Relaxed crystal structures

CrOI (Pmmn), relaxed in PBE:
{"group": "Pmmn", "origin": 2, "cell": {"a": 3.469, "b": 3.92, "c": 9.866}, "sites": [["Cr", "2a", 0.25, 0.25, 0.0785], ["O", "2b", 0.25, 0.75, 0.039], ["I", "2b", 0.25, 0.75, 0.7133]]}

CrTeI (Pmmn), relaxed in PBE:
{"group": "Pmmn", "origin": 2, "cell": {"a": 3.934, "b": 5.44, "c": 9.729}, "sites": [["Cr", "2a", 0.25, 0.25, 0.125], ["Te", "2b", 0.25, 0.75, 0.0687], ["I", "2b", 0.25, 0.75, 0.6791]]}

MnO2 (Pmmn), relaxed in PBE:
{"group": "Pmmn", "origin": 2, "cell": {"a": 2.847, "b": 3.77, "c": 6.767}, "sites": [["Mn", "2a", 0.25, 0.25, 0.1431], ["O", "2b", 0.25, 0.75, 0.0723], ["O", "2b", 0.25, 0.75, 0.7002]]}

CrI2 (Pmmn), relaxed in PBE:
{"group": "Pmmn", "origin": 2, "cell": {"a": 3.895, "b": 6.791, "c": 8.981}, "sites": [["Cr", "2a", 0.25, 0.25, 0.1179], ["I", "2b", 0.25, 0.75, 0.0979], ["I", "2b", 0.25, 0.75, 0.6718]]}
